Relaxed structures: Fm-3m Rb2PtCl6(110) on Fm-3m CaO(100)

1 cell of Rb2PtCl6(110) on 6 of CaO(100), with [1-10] along [011]; the film is strained by +3.4% and −2.5% in the plane and −0.3% along its normal. The learned potential PET-MAD placed the film on the substrate, for up to three pairs of terminations. DFT then relaxed up to 6 Å on each side of the interface, with the rest of the substrate held and the rest of the film rigid, and the same atoms of each slab alone.

The interface (48 Ca, 36 Cl, 48 O, 6 Pt and 12 Rb atoms), relaxed in r2SCAN+rVV10:
150
Lattice="6.7783 0 0 0 10.1675 0 0 0 53.76" pbc="T T F"
Ca 1.696 1.692 6.987
Ca 5.085 1.692 6.987
O -0.001 3.386 7.018
O 3.389 3.386 7.018
Ca 1.696 5.081 6.987
Ca 5.085 5.081 6.987
O -0.001 6.775 7.018
O 3.389 6.775 7.018
Ca 1.696 8.47 6.987
Ca 5.085 8.47 6.987
O -0.001 10.165 7.018
O 3.389 10.165 7.018
O 1.694 1.694 9.363
O 5.083 1.694 9.363
Ca 0.001 3.388 9.353
Ca 3.39 3.388 9.353
O 1.694 5.084 9.363
O 5.083 5.084 9.363
Ca 0.001 6.777 9.353
Ca 3.39 6.777 9.353
O 1.694 8.473 9.363
O 5.083 8.473 9.363
Ca 0.001 10.166 9.353
Ca 3.39 10.166 9.353
O 0 0 11.745
O 3.389 0 11.745
Ca 1.695 1.695 11.745
Ca 5.084 1.695 11.745
O 0 3.389 11.745
O 3.389 3.389 11.745
Ca 1.695 5.084 11.745
Ca 5.084 5.084 11.745
O 0 6.778 11.745
O 3.389 6.778 11.745
Ca 1.695 8.473 11.745
Ca 5.084 8.473 11.745
Ca 0 0 14.141
Ca 3.389 0 14.141
O 1.695 1.695 14.141
O 5.084 1.695 14.141
Ca 0 3.389 14.141
Ca 3.389 3.389 14.141
O 1.695 5.084 14.141
O 5.084 5.084 14.141
Ca 0 6.778 14.141
Ca 3.389 6.778 14.141
O 1.695 8.473 14.141
O 5.084 8.473 14.141
O 0 0 16.538
O 3.389 0 16.538
Ca 1.695 1.695 16.538
Ca 5.084 1.695 16.538
O 0 3.389 16.538
O 3.389 3.389 16.538
Ca 1.695 5.084 16.538
Ca 5.084 5.084 16.538
O 0 6.778 16.538
O 3.389 6.778 16.538
Ca 1.695 8.473 16.538
Ca 5.084 8.473 16.538
Ca 0 0 18.934
Ca 3.389 0 18.934
O 1.695 1.695 18.934
O 5.084 1.695 18.934
Ca 0 3.389 18.934
Ca 3.389 3.389 18.934
O 1.695 5.084 18.934
O 5.084 5.084 18.934
Ca 0 6.778 18.934
Ca 3.389 6.778 18.934
O 1.695 8.473 18.934
O 5.084 8.473 18.934
Ca 1.695 1.697 21.319
Ca 5.084 1.697 21.299
O 0.011 3.399 21.33
O 3.379 3.399 21.33
Ca 1.695 5.081 21.339
Ca 5.084 5.083 21.326
O 0.004 6.781 21.347
O 3.386 6.781 21.347
Ca 1.695 8.481 21.34
Ca 5.084 8.479 21.328
O 0.011 10.162 21.332
O 3.38 10.162 21.332
O 5.085 1.696 23.534
Ca 3.416 0.015 23.714
Ca 6.753 0.014 23.714
O 1.696 1.698 23.656
Ca 3.417 3.387 23.711
Ca 6.753 3.387 23.712
O 1.695 5.087 23.716
O 5.084 5.093 23.657
Ca 3.397 6.782 23.697
Ca 6.771 6.782 23.698
O 1.695 8.48 23.713
O 5.085 8.474 23.663
Cl 0.033 1.772 26.243
Cl 3.369 1.773 26.246
Cl 5.092 4.168 27.747
Pt 5.091 1.827 27.842
Rb 1.703 4.262 27.947
Cl 5.091 9.655 27.886
Rb 1.702 9.582 28.013
Cl 3.45 1.874 29.529
Cl 6.735 1.874 29.527
Cl 0.065 6.923 29.585
Cl 3.343 6.921 29.585
Rb 5.093 4.377 31.29
Cl 1.703 4.591 31.282
Pt 1.704 6.926 31.26
Cl 1.705 9.265 31.29
Rb 5.093 9.496 31.313
Cl 0.067 6.93 32.921
Cl 3.34 6.928 32.922
Cl 3.456 1.847 33.074
Cl 6.731 1.845 33.075
Pt 5.093 1.846 34.731
Cl 5.095 4.187 34.734
Rb 1.702 4.396 34.73
Rb 1.706 9.462 34.734
Cl 5.092 9.673 34.731
Cl 3.456 1.847 36.389
Cl 6.73 1.844 36.389
Cl 0.066 6.931 36.542
Cl 3.342 6.929 36.542
Rb 5.095 4.379 38.202
Cl 1.702 4.589 38.199
Pt 1.704 6.93 38.199
Cl 1.706 9.271 38.201
Rb 5.091 9.48 38.198
Cl 0.067 6.93 39.856
Cl 3.34 6.928 39.857
Cl 3.456 1.847 40.009
Cl 6.731 1.845 40.01
Rb 1.702 4.412 41.636
Rb 1.708 9.446 41.64
Pt 5.094 1.847 41.676
Cl 5.093 4.183 41.66
Cl 5.093 9.681 41.654
Cl 3.463 1.842 43.354
Cl 6.72 1.845 43.358
Cl 0.073 6.931 43.395
Cl 3.34 6.931 43.402
Rb 5.096 4.57 45.006
Rb 5.092 9.289 45.001
Cl 1.704 4.591 45.07
Pt 1.704 6.932 45.081
Cl 1.704 9.272 45.08
Cl 0.053 6.925 46.715
Cl 3.347 6.927 46.724

The strained slab of Fm-3m Rb2PtCl6(110) alone (36 Cl, 6 Pt and 12 Rb atoms), relaxed in r2SCAN+rVV10:
54
Lattice="6.7783 0 0 0 10.1675 0 0 0 33.6" pbc="T T F"
Cl 3.447 1.854 6.563
Cl 6.739 1.855 6.559
Pt 5.095 1.856 8.192
Cl 5.095 4.193 8.204
Cl 5.096 9.687 8.211
Rb 1.706 4.209 8.255
Rb 1.708 9.672 8.257
Cl 3.462 1.859 9.876
Cl 6.731 1.859 9.872
Cl 0.075 6.94 9.925
Cl 3.335 6.94 9.926
Rb 5.096 4.384 11.618
Cl 1.704 4.607 11.611
Pt 1.705 6.94 11.595
Cl 1.706 9.274 11.611
Rb 5.094 9.505 11.621
Cl 0.068 6.941 13.257
Cl 3.341 6.939 13.257
Cl 3.457 1.858 13.41
Cl 6.732 1.856 13.411
Pt 5.094 1.857 15.067
Cl 5.096 4.198 15.07
Rb 1.703 4.407 15.066
Rb 1.706 9.473 15.07
Cl 5.093 9.684 15.067
Cl 3.457 1.857 16.724
Cl 6.731 1.855 16.725
Cl 0.067 6.942 16.878
Cl 3.343 6.94 16.878
Rb 5.096 4.39 18.537
Cl 1.703 4.6 18.534
Pt 1.705 6.941 18.535
Cl 1.706 9.282 18.537
Rb 5.092 9.491 18.534
Cl 0.068 6.941 20.192
Cl 3.341 6.939 20.192
Cl 3.457 1.858 20.345
Cl 6.732 1.856 20.345
Pt 5.095 1.858 22.011
Cl 5.093 4.194 21.996
Rb 1.703 4.423 21.972
Rb 1.709 9.457 21.976
Cl 5.094 9.693 21.99
Cl 3.464 1.853 23.69
Cl 6.721 1.856 23.694
Cl 0.073 6.942 23.73
Cl 3.341 6.942 23.738
Rb 5.097 4.581 25.341
Rb 5.093 9.3 25.337
Cl 1.705 4.602 25.406
Pt 1.705 6.943 25.417
Cl 1.705 9.283 25.416
Cl 0.054 6.936 27.051
Cl 3.348 6.938 27.06
